Relaxed structures from a DFT study of an As dangling bond (backed by two Ga and one In) near the interface of Al2O3 on In0.5Ga0.5As(110)

They can include metastable forms and reference structures, such as a clean host or a free molecule. Learned potentials proposed many of the starting structures, and made any amorphous part.

A reaction's end (Al60As54Ga30H5In24O90, net moment 1 μB), relaxed in r2SCAN:
263
Lattice="11.849 0 0 0 12.4576 0 0.4713 -0.3127 30.4117" pbc="T T T"
As 1.688 4.195 0.091
As 7.223 8.16 0.095
As 1.65 8.314 0.146
As 1.822 0.123 0.197
As 7.817 4.122 0.437
Ga 3.103 6.254 0.455
Ga 9.097 1.882 0.641
Ga 3.047 2.24 0.65
Ga 8.742 9.955 0.62
Ga 8.866 6.453 0.651
Ga 2.757 10.379 0.781
As 7.725 12.271 0.82
H 8.555 12.247 2.085
In 0.26 4.168 2.292
H 10.787 11.358 2.315
In 0.579 0.245 2.44
In 0.332 8.221 2.397
In 6.027 8.227 2.449
In 6.137 4.192 2.521
As 10.435 6.236 2.539
As 10.53 2.051 2.614
As 4.47 2.172 2.64
As 4.421 6.179 2.57
As 10.176 9.972 2.618
As 4.406 10.302 2.595
In 5.837 -0.009 2.707
As 1.692 4.145 4.55
As 7.698 4.135 4.625
Ga 3.118 6.178 4.649
Ga 9.053 6.222 4.633
As 7.58 8.236 4.597
As 1.746 8.263 4.612
As 1.816 -0.006 4.689
As 7.601 -0.008 4.677
Ga 9.041 2.045 4.656
Ga 3.131 2.127 4.733
Ga 3.111 10.328 4.693
Ga 8.889 10.32 4.729
In 0.119 -0.019 6.699
As 10.38 2.052 6.731
In 0.134 4.13 6.661
In 6.103 4.132 6.731
As 4.445 6.166 6.727
As 10.377 6.199 6.723
In 6.035 8.237 6.719
In 0.12 8.27 6.673
As 4.484 10.349 6.735
As 10.37 10.353 6.701
In 6.054 -0.005 6.8
As 4.478 2.082 6.813
As 1.72 -0.031 8.782
Ga 9.027 2.049 8.824
As 1.692 4.117 8.783
As 7.674 4.126 8.827
Ga 3.066 6.184 8.776
Ga 9.038 6.199 8.821
As 1.712 8.273 8.758
As 7.667 8.267 8.776
Ga 3.084 10.346 8.769
Ga 9.022 10.353 8.784
As 7.665 -0.026 8.852
Ga 3.079 2.06 8.855
As 4.459 6.179 10.813
As 4.484 10.338 10.794
As 10.368 10.346 10.845
In 6.041 -0.017 10.922
In 11.981 -0.035 10.873
As 4.439 2.044 10.931
As 10.373 2.041 10.905
In 6.057 4.106 10.902
In 11.983 4.105 10.9
As 10.393 6.19 10.904
In 6.059 8.248 10.851
In 11.986 8.276 10.865
As 1.765 -0.076 12.933
Ga 3.116 6.181 12.872
As 1.768 8.269 12.913
Ga 3.165 10.334 12.863
Ga 8.918 10.363 12.852
As 7.594 -0.002 13.023
Ga 3.12 2.015 13.038
Ga 8.985 2.042 12.978
As 1.769 4.101 12.96
As 7.612 4.123 13.021
Ga 9.005 6.185 12.969
As 7.618 8.24 12.955
In 11.855 -0.109 14.87
In 11.954 8.336 14.95
As 10.267 10.295 14.86
As 4.582 10.4 14.873
As 10.458 2.053 14.981
In 12.045 4.106 15.047
As 4.382 6.17 14.982
As 10.441 6.181 15.006
In 6.005 8.221 15.042
In 6.007 4.093 15.136
As 4.456 2.006 15.174
In 6.236 0.001 15.318
Ga 2.618 6.462 16.691
Ga 3.038 10.334 16.742
As 1.607 -0.083 16.928
Ga 8.917 10.269 16.924
Ga 2.801 2.036 17.03
As 7.923 3.842 16.992
Ga 9.024 6.03 17.015
As 7.573 8.065 17.168
As 1.4 8.503 17.154
Ga 9.59 1.779 17.304
As 1.502 4.266 17.329
As 7.813 -0.014 17.447
H 4.012 10.474 17.983
H 7.17 3.987 18.3
O 3.59 6.625 18.33
O 10.327 9.976 18.282
O 10.816 2.81 18.455
O 3.399 1.433 18.909
O 9.976 5.535 18.862
O 10.461 0.473 19.038
O 4.978 4.044 19.143
Al 11.341 4.427 19.096
Al 10.975 11.332 19.203
Al 2.098 0.127 19.293
Al 3.786 5.263 19.401
Al 3.857 7.826 19.586
Al 7.033 8.423 19.613
O 5.155 9.007 19.575
Al 9.734 9.086 19.717
O 8.041 9.854 19.676
O 0.782 11.167 19.736
O 8.757 7.644 19.881
Al 11.162 1.809 19.964
Al 4.019 2.665 20.002
O 6.258 11.543 20.071
O 2.771 4.065 20.239
O 1.1 1.35 20.275
Al 8.996 6.009 20.258
Al 4.844 10.593 20.326
O 3.189 11.261 20.252
O 5.927 2.276 20.427
Al 6.241 3.993 20.4
O 0.704 5.682 20.416
O 2.291 8.346 20.356
O 7.344 5.366 20.541
O 4.511 6.476 20.532
Al 1.874 10.089 20.539
O 10.936 3.589 20.744
O 11.282 8.525 20.659
Al 6.3 0.65 20.77
O 10.06 10.727 20.76
Al 8.089 11.177 20.759
Al 0.78 7.376 20.898
O 8.033 0.502 21.115
O 6.686 7.925 21.388
Al 1.654 4.595 21.502
Al 5.93 6.298 21.611
O 10.66 1.174 21.692
O 3.538 2.13 21.687
Al 1.847 1.769 21.804
O 5.442 4.477 21.924
O 9.82 5.91 21.878
Al 11.169 9.933 21.97
O 5.216 0.385 22.082
O 4.964 10.158 22.102
Al 9.001 1.386 22.234
O 1.177 9.945 22.157
Al 10.206 4.177 22.251
O 7.752 10.455 22.388
O 1.13 3.183 22.536
Al 6.444 9.231 22.544
O 8.736 3.121 22.612
O 2.617 5.421 22.723
O 0.56 7.06 22.711
O 1.405 0.478 22.961
Al 4.809 1.949 23.005
Al 10.62 7.131 23.005
Al 11.457 0.401 23.064
O 5.191 6.572 23.181
O 10.406 8.859 23.171
Al 4.743 11.575 23.242
Al 4.316 5.006 23.346
O 11.026 11.219 23.298
O 8.932 0.412 23.714
O 11.12 4.361 23.738
Al 1.954 9.644 23.72
O 2.883 8.162 23.827
O 6.444 1.939 23.883
Al 1.953 6.601 23.918
Al 7.95 11.357 23.941
Al 7.584 3.278 24.113
O 4.265 3.395 24.056
O 3.196 10.875 24.141
O 4.081 0.713 24.178
O 6.125 8.719 24.18
O 6.253 11.663 24.179
Al 0.461 2.972 24.321
O 11.173 1.535 24.38
Al 4.517 7.632 24.407
Al 2.329 0.539 24.49
O 10.118 6.695 24.628
Al 10.705 10.011 24.594
O 6.917 4.732 24.66
O 3.587 6.008 24.917
O 0.679 9.64 24.91
O 2.055 2.211 24.972
O 8.85 10.241 24.951
Al 9.495 1.252 25.234
Al 5.996 0.637 25.27
Al 11.224 5.314 25.275
O 8.809 2.893 25.354
O 0.894 6.382 25.392
Al 3.688 2.766 25.592
O 12.087 3.822 25.88
Al 6.544 8.495 25.897
O 1.986 -0.248 26.023
O 7.716 0.44 25.96
Al 3.313 11.029 25.989
O 7.511 6.996 26.072
O 4.812 8.16 26.129
Al 9.26 7.015 26.155
O 5.043 1.804 26.337
Al 6.838 5.295 26.291
O 4.937 11.449 26.288
O 10.763 10.319 26.365
Al 3.769 5.594 26.649
O 2.985 3.968 26.75
O 10.174 5.625 26.765
O 2.513 9.7 26.827
Al 0.645 9.94 26.763
Al 8.974 10.086 26.778
O 10.072 1.389 26.889
O 7.13 9.804 26.922
O 5.361 5.419 27.085
Al 1.171 6.812 27.137
Al 8.97 3.036 27.157
Al 1.317 3.661 27.288
O 9.444 8.358 27.277
O 2.888 6.95 27.435
O 7.719 4.294 27.49
Al 3.728 8.553 27.52
O 12.138 8.27 27.581
Al 7.917 0.325 27.725
Al 5.751 10.722 27.683
Al 1.733 0.294 27.819
O 0.934 1.954 27.828
O 0.72 5.275 27.949
O 0.481 11.425 27.986
O 9.063 11.447 27.986
O 3.401 0.505 28.109
Al 4.964 1.193 28.07
Al 11.076 1.836 28.245
O 6.277 -0.137 28.297
O 8.021 1.975 28.274
O 10.393 3.486 28.318
Al 10.838 5.195 28.356
O 4.731 9.576 28.479
Al 10.656 8.238 28.614
Al 10.705 11.454 28.8
Al 6.938 3.307 28.862
O 5.406 2.556 29.035
O 10.491 6.597 29.351
O 10.693 0.688 29.51
O 10.536 9.784 29.501
H 4.672 5.98 29.745

A reaction's end (Al60As54Ga30H5In24O90, net moment 1 μB), relaxed in r2SCAN:
263
Lattice="11.849 0 0 0 12.4576 0 0.4713 -0.3127 30.4117" pbc="T T T"
As 1.73 4.105 0.147
As 1.731 8.215 0.203
As 7.387 8.297 0.21
As 1.712 12.419 0.311
As 7.84 4.117 0.448
As 7.51 12.283 0.389
Ga 3.172 6.148 0.492
Ga 8.997 1.745 0.703
Ga 8.877 6.451 0.671
Ga 8.859 10.191 0.741
Ga 2.828 10.288 0.823
Ga 2.85 2.073 0.876
In 0.258 4.127 2.324
H 8.843 12.332 2.334
In 0.297 8.205 2.394
In 6.149 4.145 2.485
As 10.463 6.192 2.548
In 6.081 8.223 2.467
In 0.23 12.346 2.486
As 10.531 2.041 2.625
As 4.546 2.061 2.644
As 4.478 6.164 2.604
As 10.49 10.226 2.624
As 4.49 10.313 2.63
In 6.075 12.387 2.568
H 9.303 12.387 2.922
As 1.729 4.105 4.562
As 7.701 4.103 4.622
Ga 9.079 6.171 4.627
As 1.77 8.229 4.598
As 7.676 8.232 4.589
As 1.776 12.402 4.634
Ga 3.125 2.04 4.681
Ga 9.061 2.015 4.665
Ga 3.145 6.145 4.651
Ga 3.119 10.308 4.672
Ga 9.058 10.29 4.664
As 7.651 12.393 4.713
In 0.159 -0.048 6.689
As 10.405 2.03 6.748
In 0.163 4.096 6.663
In 6.103 4.101 6.706
As 4.483 6.168 6.729
As 10.407 6.175 6.72
In 0.159 8.244 6.66
In 6.095 8.233 6.679
As 4.489 10.316 6.728
As 10.412 10.329 6.729
In 6.055 -0.044 6.768
As 4.472 2.047 6.768
As 1.739 -0.049 8.787
As 7.667 -0.044 8.839
Ga 3.094 2.036 8.83
Ga 9.042 2.023 8.82
As 1.719 4.106 8.785
As 7.673 4.099 8.814
Ga 3.099 6.17 8.773
Ga 9.047 6.169 8.801
As 7.682 8.249 8.776
As 1.729 8.251 8.765
Ga 3.1 10.319 8.762
Ga 9.036 10.332 8.778
As 4.474 6.169 10.82
In 6.074 8.236 10.846
As 4.495 10.328 10.792
As 10.375 10.341 10.847
In 6.056 -0.03 10.911
In 11.991 -0.042 10.868
As 4.451 2.034 10.914
As 10.379 2.034 10.911
In 6.073 4.093 10.897
In 11.995 4.093 10.89
As 10.392 6.176 10.893
In 11.987 8.261 10.854
Ga 8.924 10.356 12.85
As 1.77 -0.081 12.93
Ga 3.122 6.173 12.872
As 1.765 8.26 12.906
Ga 3.167 10.323 12.853
As 7.598 -0.007 13.021
Ga 3.124 2.01 13.023
Ga 8.993 2.034 12.987
As 1.769 4.096 12.958
As 7.617 4.115 13.021
Ga 9.009 6.173 12.964
As 7.625 8.235 12.954
In 11.859 -0.11 14.867
In 11.949 8.33 14.939
As 10.267 10.296 14.86
As 4.577 10.396 14.865
As 10.457 2.048 14.996
In 12.044 4.102 15.048
As 4.384 6.17 14.982
As 10.435 6.177 15.004
In 6.008 8.22 15.039
In 6.016 4.094 15.139
As 4.456 2.012 15.16
In 6.226 0 15.307
Ga 2.615 6.467 16.689
Ga 3.028 10.331 16.732
As 1.614 -0.075 16.918
Ga 8.906 10.272 16.919
Ga 2.799 2.048 17.022
As 7.926 3.835 16.996
Ga 9.016 6.029 17.018
As 1.389 8.506 17.143
As 7.565 8.069 17.17
Ga 9.61 1.755 17.334
As 1.5 4.276 17.325
As 7.799 -0.015 17.436
H 4.001 10.46 17.971
H 7.153 3.999 18.289
O 3.582 6.643 18.33
O 10.315 9.993 18.276
O 10.821 2.831 18.461
O 3.39 1.452 18.895
O 9.968 5.551 18.862
O 10.46 0.497 19.012
O 4.969 4.064 19.138
Al 11.339 4.449 19.11
Al 10.962 11.348 19.197
Al 2.091 0.143 19.287
Al 3.78 5.283 19.405
Al 3.849 7.846 19.586
Al 7.021 8.441 19.619
O 5.145 9.029 19.582
Al 9.723 9.1 19.712
O 8.031 9.871 19.676
O 0.773 11.185 19.718
O 8.744 7.659 19.875
Al 11.158 1.827 19.97
Al 4.01 2.68 19.995
O 6.25 11.562 20.066
O 2.762 4.083 20.236
O 3.179 11.274 20.243
O 1.093 1.363 20.269
Al 8.984 6.026 20.258
O 2.277 8.359 20.346
Al 4.838 10.614 20.342
O 5.921 2.292 20.41
Al 6.23 4.009 20.397
O 0.688 5.692 20.409
O 7.333 5.383 20.536
O 4.505 6.497 20.53
Al 1.86 10.104 20.524
O 11.27 8.54 20.645
O 10.926 3.604 20.748
Al 6.3 0.67 20.764
O 10.052 10.747 20.751
Al 8.077 11.192 20.763
Al 0.765 7.389 20.898
O 8.032 0.52 21.106
O 6.678 7.942 21.391
Al 1.643 4.607 21.501
Al 5.922 6.314 21.613
O 10.647 1.18 21.683
O 3.531 2.134 21.672
Al 1.839 1.777 21.803
O 5.43 4.492 21.919
O 9.806 5.926 21.877
Al 11.153 9.944 21.964
O 5.233 0.404 22.084
O 1.159 9.954 22.138
O 4.96 10.185 22.113
Al 8.991 1.4 22.24
Al 10.191 4.194 22.253
O 7.738 10.474 22.391
O 1.121 3.194 22.529
O 8.724 3.137 22.607
Al 6.433 9.246 22.553
O 2.605 5.438 22.718
O 0.547 7.072 22.709
O 1.385 0.486 22.952
Al 4.8 1.962 23.001
Al 10.607 7.139 23.014
Al 11.438 0.41 23.064
O 5.182 6.586 23.181
O 10.391 8.866 23.159
Al 4.305 5.021 23.345
O 11.01 11.226 23.293
Al 4.74 11.605 23.259
O 8.918 0.426 23.718
O 11.111 4.385 23.732
Al 1.937 9.646 23.698
O 2.875 8.171 23.819
O 6.437 1.966 23.892
Al 1.943 6.612 23.924
Al 7.944 11.368 23.947
O 4.247 3.406 24.043
O 4.055 0.726 24.147
Al 7.582 3.304 24.116
O 3.164 10.888 24.114
O 6.111 8.734 24.186
O 6.251 11.699 24.202
Al 0.44 2.981 24.315
O 11.151 1.55 24.37
Al 4.507 7.643 24.41
Al 2.319 0.542 24.477
O 10.107 6.712 24.638
Al 10.696 10.012 24.588
O 6.903 4.755 24.655
O 3.574 6.017 24.913
O 0.674 9.646 24.896
O 8.84 10.246 24.947
O 2.033 2.216 24.962
Al 6.039 0.687 25.283
Al 9.466 1.262 25.259
Al 11.214 5.331 25.279
O 8.801 2.918 25.352
O 0.886 6.394 25.401
Al 3.664 2.773 25.575
O 12.072 3.837 25.869
Al 6.532 8.507 25.906
O 2.009 -0.228 26.022
O 7.735 0.475 25.988
Al 3.273 10.991 25.955
O 7.505 7.009 26.076
O 4.801 8.157 26.133
Al 9.255 7.029 26.177
O 5.004 1.802 26.319
Al 6.835 5.307 26.294
O 4.881 11.388 26.275
O 10.758 10.283 26.355
Al 3.759 5.596 26.645
O 2.969 3.973 26.738
O 10.184 5.645 26.777
O 2.487 9.674 26.817
Al 0.629 9.919 26.768
Al 8.965 10.09 26.777
O 10.095 1.451 26.887
O 7.114 9.818 26.927
O 5.351 5.422 27.076
Al 8.975 3.049 27.163
Al 1.16 6.809 27.156
Al 1.3 3.66 27.268
O 9.425 8.366 27.305
O 2.88 6.944 27.442
O 7.725 4.317 27.493
Al 3.716 8.55 27.526
O 12.125 8.262 27.609
Al 5.711 10.723 27.678
Al 1.724 0.317 27.788
Al 7.888 0.321 27.795
O 0.918 1.973 27.831
O 9.097 11.473 27.92
O 0.726 5.261 27.968
O 0.49 11.437 27.953
Al 4.928 1.236 28.068
O 6.2 -0.103 28.208
O 3.354 0.587 28.205
Al 11.063 1.856 28.279
O 8.017 1.995 28.266
O 10.386 3.509 28.346
Al 10.838 5.206 28.371
O 4.709 9.569 28.498
Al 10.632 8.258 28.651
Al 10.716 11.47 28.779
Al 6.944 3.322 28.872
O 5.409 2.583 29.027
O 10.502 6.603 29.373
O 10.714 0.676 29.513
O 10.571 9.82 29.5
H 4.724 5.858 29.768

A reaction's end (Al60As54Ga30H5In24O90, net moment 1 μB), relaxed in r2SCAN:
263
Lattice="11.849 0 0 0 12.4576 0 0.4713 -0.3127 30.4117" pbc="T T T"
As 1.686 4.156 0.119
As 1.784 0.06 0.176
As 1.635 8.222 0.157
As 7.337 8.247 0.17
As 7.779 4.163 0.423
Ga 3.116 6.222 0.47
Ga 8.984 1.917 0.591
Ga 8.896 6.461 0.667
Ga 8.912 10.013 0.713
Ga 2.848 2.154 0.823
As 7.711 12.274 0.804
Ga 2.672 10.293 0.916
H 8.552 12.307 2.064
In 0.304 4.176 2.341
In 0.288 8.213 2.41
In 0.693 11.756 2.421
In 6.108 4.191 2.514
In 6.065 8.229 2.475
As 4.472 2.134 2.639
As 10.317 2.241 2.634
As 4.431 6.188 2.584
As 10.436 6.187 2.565
As 10.411 10.226 2.631
As 4.411 10.262 2.64
H 11.037 0.899 2.695
In 5.84 12.402 2.707
As 1.708 4.128 4.59
Ga 9.046 6.197 4.648
As 1.747 8.237 4.613
As 7.641 8.25 4.593
As 7.599 -0.046 4.681
Ga 3.096 2.079 4.708
Ga 8.923 2.061 4.727
As 7.628 4.151 4.654
Ga 3.129 6.178 4.667
Ga 3.126 10.3 4.743
Ga 8.996 10.325 4.674
As 1.792 12.407 4.685
In 0.11 -0.051 6.699
As 10.367 2.028 6.733
In 0.119 4.106 6.682
As 4.452 6.176 6.744
As 10.376 6.178 6.733
In 0.13 8.245 6.672
In 6.083 8.226 6.712
As 10.375 10.325 6.715
In 6.053 -0.04 6.8
As 4.455 2.039 6.779
In 6.053 4.115 6.758
As 4.501 10.31 6.773
As 1.714 -0.051 8.781
Ga 3.068 2.035 8.838
Ga 9.025 2.027 8.831
As 1.698 4.103 8.785
As 7.663 4.098 8.829
Ga 3.065 6.181 8.786
Ga 9.033 6.171 8.826
As 7.675 8.243 8.792
As 1.703 8.258 8.771
Ga 3.083 10.325 8.787
Ga 9.021 10.333 8.788
As 7.662 -0.045 8.854
As 4.457 6.163 10.82
As 4.481 10.322 10.809
As 10.365 10.333 10.849
In 11.98 -0.05 10.875
In 6.038 -0.034 10.922
As 4.435 2.026 10.914
As 10.373 2.025 10.91
In 6.053 4.089 10.908
In 11.985 4.087 10.901
As 10.389 6.167 10.906
In 6.055 8.232 10.857
In 11.976 8.259 10.871
As 1.764 -0.088 12.933
Ga 3.114 6.17 12.877
As 1.762 8.255 12.916
Ga 3.162 10.319 12.873
Ga 8.913 10.352 12.853
As 7.589 -0.013 13.024
Ga 3.116 2.003 13.026
Ga 8.982 2.03 12.982
As 1.768 4.089 12.961
As 7.607 4.109 13.026
Ga 8.998 6.169 12.969
As 7.616 8.228 12.958
In 11.853 -0.115 14.867
In 11.945 8.325 14.947
As 10.265 10.29 14.857
As 4.575 10.389 14.883
As 10.455 2.045 14.985
In 12.042 4.098 15.047
As 4.38 6.163 14.985
As 10.434 6.169 15.004
In 6.002 8.213 15.044
In 6.004 4.085 15.141
As 4.453 1.998 15.164
In 6.23 -0.007 15.317
Ga 2.613 6.462 16.689
Ga 3.021 10.323 16.744
As 1.604 -0.085 16.925
Ga 8.916 10.268 16.92
Ga 2.798 2.034 17.021
As 7.923 3.833 16.994
Ga 9.019 6.024 17.013
As 7.573 8.062 17.166
As 1.383 8.493 17.153
Ga 9.595 1.767 17.311
As 1.502 4.265 17.325
As 7.81 -0.018 17.443
H 3.986 10.453 17.993
H 7.17 3.982 18.302
O 3.586 6.634 18.326
O 10.328 9.983 18.276
O 10.815 2.817 18.454
O 3.398 1.44 18.899
O 9.974 5.539 18.857
O 10.465 0.482 19.027
O 4.975 4.054 19.133
Al 11.342 4.434 19.092
Al 10.978 11.339 19.195
Al 2.1 0.134 19.288
Al 3.784 5.273 19.397
Al 3.858 7.836 19.581
Al 7.035 8.431 19.608
O 5.158 9.016 19.572
Al 9.736 9.094 19.713
O 8.042 9.862 19.671
O 0.784 11.174 19.73
O 8.76 7.652 19.875
Al 11.166 1.816 19.961
Al 4.019 2.672 19.992
O 6.259 11.553 20.064
O 2.769 4.072 20.233
O 1.103 1.355 20.271
Al 8.995 6.018 20.252
Al 4.846 10.602 20.323
O 3.191 11.272 20.251
O 5.928 2.284 20.411
Al 6.24 4.001 20.388
O 0.704 5.693 20.408
O 2.293 8.356 20.351
O 7.343 5.375 20.533
O 4.514 6.485 20.524
Al 1.877 10.099 20.535
O 10.944 3.599 20.74
O 11.283 8.535 20.654
Al 6.304 0.66 20.761
O 10.063 10.738 20.752
Al 8.091 11.187 20.752
Al 0.781 7.386 20.893
O 8.037 0.513 21.104
O 6.689 7.933 21.382
Al 1.651 4.602 21.494
Al 5.933 6.305 21.603
O 10.662 1.182 21.685
O 3.542 2.136 21.678
Al 1.852 1.775 21.8
O 5.44 4.482 21.913
O 9.819 5.921 21.872
Al 11.17 9.943 21.964
O 5.227 0.397 22.077
O 4.967 10.169 22.097
Al 9.003 1.395 22.227
Al 10.205 4.188 22.244
O 1.179 9.956 22.151
O 7.753 10.468 22.381
O 1.132 3.19 22.53
Al 6.447 9.241 22.537
O 8.738 3.13 22.603
O 2.614 5.43 22.713
O 0.559 7.069 22.706
O 1.407 0.488 22.96
Al 4.814 1.96 22.998
Al 10.619 7.142 23
Al 11.459 0.411 23.059
O 5.192 6.578 23.171
O 10.408 8.87 23.165
Al 4.748 11.587 23.237
Al 4.313 5.014 23.334
O 11.027 11.23 23.291
O 8.932 0.423 23.708
O 11.122 4.376 23.727
Al 1.957 9.653 23.714
O 2.883 8.169 23.816
O 6.446 1.951 23.881
Al 1.953 6.609 23.913
Al 7.952 11.367 23.934
O 4.266 3.404 24.048
Al 7.587 3.289 24.104
O 3.201 10.881 24.136
O 4.081 0.724 24.167
O 6.129 8.728 24.171
O 6.254 11.673 24.179
Al 0.459 2.983 24.309
O 11.172 1.546 24.373
Al 4.518 7.64 24.393
Al 2.334 0.552 24.488
O 6.924 4.749 24.643
O 10.117 6.708 24.625
Al 10.707 10.022 24.588
O 3.584 6.014 24.904
O 0.684 9.657 24.905
O 8.856 10.255 24.944
O 2.054 2.225 24.969
Al 9.493 1.263 25.231
Al 5.999 0.648 25.27
O 8.812 2.908 25.346
Al 11.224 5.329 25.267
O 0.896 6.39 25.39
Al 3.691 2.778 25.585
O 12.079 3.833 25.867
Al 6.543 8.507 25.89
O 2.01 -0.229 26.026
O 7.72 0.457 25.957
Al 3.318 11.03 25.98
O 7.514 7.01 26.067
O 4.811 8.161 26.111
Al 9.264 7.03 26.157
O 5.043 1.816 26.331
Al 6.842 5.309 26.273
O 4.933 11.474 26.291
O 10.765 10.321 26.359
Al 3.771 5.603 26.636
O 2.985 3.979 26.742
O 10.184 5.642 26.764
O 2.514 9.707 26.823
Al 0.646 9.947 26.76
Al 8.977 10.098 26.774
O 10.072 1.409 26.886
O 7.135 9.821 26.905
O 5.364 5.42 27.068
Al 1.174 6.817 27.14
Al 8.972 3.05 27.15
Al 1.315 3.665 27.262
O 9.444 8.37 27.284
O 2.893 6.956 27.426
O 7.721 4.31 27.474
Al 3.734 8.558 27.508
O 12.141 8.277 27.578
Al 7.919 0.34 27.723
Al 5.758 10.734 27.677
Al 1.738 0.313 27.814
O 0.929 1.971 27.821
O 0.731 5.271 27.949
O 0.476 11.452 27.966
O 9.068 11.461 27.978
O 3.392 0.561 28.145
Al 4.966 1.214 28.07
Al 11.073 1.852 28.246
O 6.279 -0.122 28.291
O 8.019 1.994 28.269
O 10.388 3.502 28.319
Al 10.845 5.205 28.353
O 4.756 9.566 28.447
Al 10.66 8.25 28.619
Al 6.925 3.332 28.842
Al 10.708 11.477 28.795
O 5.407 2.57 29.035
O 10.503 6.604 29.353
O 10.674 0.711 29.513
O 10.573 9.806 29.494
H 4.688 5.894 29.762
